Relaxed surfaces of ScRuB2 (Pnma)

Miller indices refer to the conventional cell with roughly a = 5.7 Å, b = 5.2 Å, c = 6.2 Å. A slab's termination, or an adsorbate's site, needn't be the most stable one. Unless it was free, the lattice is the bulk crystal's, which may come from another functional.

A (101) slab (24 B, 12 Ru and 12 Sc atoms), relaxed in r2SCAN:
48
Lattice="5.172 0 0 0 8.3354 0 0 0 26.1935" pbc="T T F"
Ru 3.879 2.311 7.63
Sc 3.879 7.809 7.612
Sc 1.293 3.799 7.699
B 0.465 6.064 8.306
B 2.121 6.064 8.306
B 0.407 1.515 8.408
B 2.179 1.515 8.408
Ru 3.879 4.971 8.861
Ru 1.293 7.958 8.977
B 2.979 3.014 9.397
B 4.779 3.014 9.397
B 3.018 6.831 9.675
B 4.74 6.831 9.675
Sc 3.879 0.738 10.292
Ru 1.293 2.151 10.427
Sc 1.293 4.939 10.41
Ru 3.879 6.192 11.589
Sc 3.879 3.369 11.701
Sc 1.293 7.615 11.748
B 0.426 1.523 12.367
B 2.16 1.523 12.367
B 0.43 5.4 12.657
B 2.156 5.4 12.657
Ru 3.879 0.414 13.081
Ru 1.293 3.41 13.112
B 3.016 6.76 13.536
B 4.742 6.76 13.536
B 3.012 2.301 13.826
B 4.746 2.301 13.826
Sc 3.879 4.545 14.446
Sc 1.293 0.456 14.492
Ru 1.293 5.968 14.605
Ru 3.879 1.673 15.767
Sc 3.879 7.221 15.783
Sc 1.293 3.087 15.902
B 0.432 5.329 16.519
B 2.154 5.329 16.519
B 0.393 0.811 16.797
B 2.193 0.811 16.797
Ru 3.879 4.202 17.216
Ru 1.293 7.188 17.333
B 2.993 2.309 17.785
B 4.765 2.309 17.785
B 3.051 6.096 17.887
B 4.707 6.096 17.887
Sc 3.879 0.025 18.494
Ru 1.293 1.513 18.563
Sc 1.293 4.351 18.581

A (100) slab (16 B, 8 Ru and 8 Sc atoms), relaxed in r2SCAN:
32
Lattice="5.172 0 0 0 6.1319 0 0 0 26.066" pbc="T T F"
Sc 1.293 4.151 7.607
B 2.975 5.879 8.278
B 4.783 5.879 8.278
Ru 1.293 0.927 8.512
Ru 3.879 4.158 9.162
B 0.441 2.877 9.453
B 2.145 2.877 9.453
Sc 3.879 1.138 10.013
Sc 1.293 5.148 10.312
B 3.011 3.26 11.009
B 4.747 3.26 11.009
Ru 1.293 1.977 11.28
Ru 3.879 5.041 11.97
B 0.431 0.203 12.267
B 2.155 0.203 12.267
Sc 3.879 2.028 12.954
Sc 1.293 4.104 13.112
B 3.017 5.929 13.799
B 4.741 5.929 13.799
Ru 1.293 1.091 14.096
Ru 3.879 4.155 14.786
B 0.425 2.872 15.057
B 2.161 2.872 15.057
Sc 3.879 0.983 15.754
Sc 1.293 4.994 16.053
B 3.027 3.255 16.613
B 4.731 3.255 16.613
Ru 1.293 1.974 16.904
Ru 3.879 5.205 17.554
B 0.389 0.253 17.788
B 2.197 0.253 17.788
Sc 3.879 1.981 18.459

A (210) slab (40 B, 20 Ru and 20 Sc atoms), relaxed in r2SCAN:
80
Lattice="6.1319 0 0 0 11.7846 0 0 0 26.6203" pbc="T T F"
B 3.126 4.938 7.625
B 6.072 10.831 7.625
Sc 1.018 3.777 7.79
Sc 2.048 9.669 7.79
B 2.662 1.933 7.874
B 0.404 7.825 7.874
Ru 1.072 0.698 8.157
Ru 1.994 6.59 8.157
Ru 4.007 3.287 8.558
Ru 5.19 9.179 8.558
Sc 4.169 0.279 8.854
Sc 5.029 6.172 8.854
B 5.899 2.09 9.085
B 3.299 7.983 9.085
B 2.841 4.907 9.356
B 0.225 10.799 9.356
B 5.888 3.617 9.883
B 3.31 9.509 9.883
B 0.198 0.572 10.115
B 2.868 6.464 10.115
Sc 2.023 2.475 10.312
Sc 1.043 8.367 10.312
Ru 1.041 5.233 10.518
Ru 2.025 11.125 10.518
Ru 5.028 1.995 11.096
Ru 4.17 7.887 11.096
Sc 4.111 4.786 11.417
Sc 5.087 10.678 11.417
B 3.277 0.757 11.582
B 5.921 6.649 11.582
B 0.183 3.614 11.721
B 2.882 9.507 11.721
B 3.27 2.269 12.419
B 5.928 8.162 12.419
B 0.197 5.133 12.56
B 2.869 11.026 12.56
Sc 1.044 1.102 12.746
Sc 2.022 6.994 12.746
Ru 1.954 3.9 13.023
Ru 1.112 9.792 13.023
Ru 4.178 0.64 13.597
Ru 5.02 6.532 13.597
Sc 5.088 3.438 13.875
Sc 4.11 9.33 13.875
B 3.263 5.299 14.061
B 5.935 11.191 14.061
B 2.862 2.27 14.201
B 0.204 8.163 14.201
B 5.948 0.925 14.899
B 3.249 6.818 14.899
B 2.855 3.783 15.038
B 0.211 9.675 15.038
Sc 1.045 5.646 15.203
Sc 2.021 11.539 15.203
Ru 1.104 2.545 15.524
Ru 1.962 8.437 15.524
Ru 4.107 5.199 16.102
Ru 5.091 11.091 16.102
Sc 4.109 2.065 16.308
Sc 5.089 7.957 16.308
B 5.933 3.968 16.505
B 3.264 9.861 16.505
B 0.244 0.923 16.737
B 2.822 6.815 16.737
B 5.907 5.525 17.264
B 3.291 11.418 17.264
B 0.233 2.449 17.535
B 2.833 8.342 17.535
Sc 1.963 4.261 17.766
Sc 1.103 10.153 17.766
Ru 2.124 1.253 18.062
Ru 0.942 7.145 18.062
Ru 5.06 3.842 18.463
Ru 4.138 9.735 18.463
B 3.47 2.607 18.747
B 5.728 8.499 18.747
Sc 5.114 0.763 18.831
Sc 4.084 6.655 18.831
B 0.06 5.494 18.996
B 3.006 11.386 18.996

A (201) slab (32 B, 16 Ru and 16 Sc atoms), relaxed in r2SCAN:
64
Lattice="5.172 0 0 0 13.5011 0 0 0 24.3977" pbc="T T F"
Sc 3.879 0.498 7.517
B 0.452 12.139 7.682
B 2.134 12.139 7.682
B 3.037 8.863 7.848
B 4.721 8.863 7.848
Sc 3.879 6.578 7.932
Ru 3.879 10.93 7.952
Ru 3.879 3.314 8.38
Ru 1.293 7.884 8.533
Ru 1.293 0.261 8.845
B 0.407 2.247 8.828
B 2.179 2.247 8.828
Sc 1.293 4.638 8.859
Sc 1.293 10.385 9.139
B 3.019 12.485 9.207
B 4.739 12.485 9.207
B 0.435 6.6 10.118
B 2.151 6.6 10.118
Sc 3.879 8.56 10.12
B 2.976 3.329 10.276
B 4.782 3.329 10.276
Ru 3.879 5.319 10.419
Sc 3.879 0.918 10.45
Ru 3.879 11.27 10.835
Ru 1.293 2.209 10.982
Ru 1.293 8.177 11.422
Sc 1.293 12.592 11.358
B 0.421 10.187 11.556
B 2.165 10.187 11.556
B 3.014 6.875 11.738
B 4.744 6.875 11.738
Sc 1.293 4.937 11.805
Sc 3.879 2.994 12.592
B 0.428 1.056 12.659
B 2.158 1.056 12.659
B 3.007 11.245 12.842
B 4.751 11.245 12.842
Sc 3.879 8.84 13.04
Ru 3.879 13.255 12.976
Ru 3.879 5.722 13.416
Ru 1.293 10.162 13.563
Sc 1.293 7.013 13.948
Ru 1.293 2.612 13.979
B 0.39 4.602 14.122
B 2.196 4.602 14.122
B 3.021 1.331 14.28
B 4.737 1.331 14.28
Sc 1.293 12.872 14.277
B 0.433 8.947 15.191
B 2.153 8.947 15.191
Sc 3.879 11.047 15.258
Sc 3.879 3.294 15.538
B 2.993 5.684 15.57
B 4.765 5.684 15.57
Ru 3.879 7.67 15.553
Ru 3.879 0.047 15.865
Ru 1.293 4.617 16.018
Ru 1.293 10.502 16.446
Sc 1.293 1.354 16.466
B 0.451 12.569 16.549
B 2.135 12.569 16.549
B 3.038 9.293 16.716
B 4.72 9.293 16.716
Sc 1.293 7.433 16.881
